Relaxed structures: Cs5Cl4I

In Cs5Cl4I, every Cs atom was replaced by K or Rb. Each began in the structure of Cs5Cl4I, and the atoms and the lattice relaxed within its symmetry.

Rb5Cl4I (P4/mmm), held on the lattice of Cs5Cl4I, relaxed in PBE (Quantum ESPRESSO):
{"group": "P4/mmm", "cell": {"a": 10.212, "c": 4.407}, "sites": [["Cl", "4l", 0, 0.3134, 0], ["I", "1c", 0.5, 0.5, 0], ["Rb", "1b", 0, 0, 0.5], ["Rb", "4o", 0.1744, 0.5, 0.5]]}
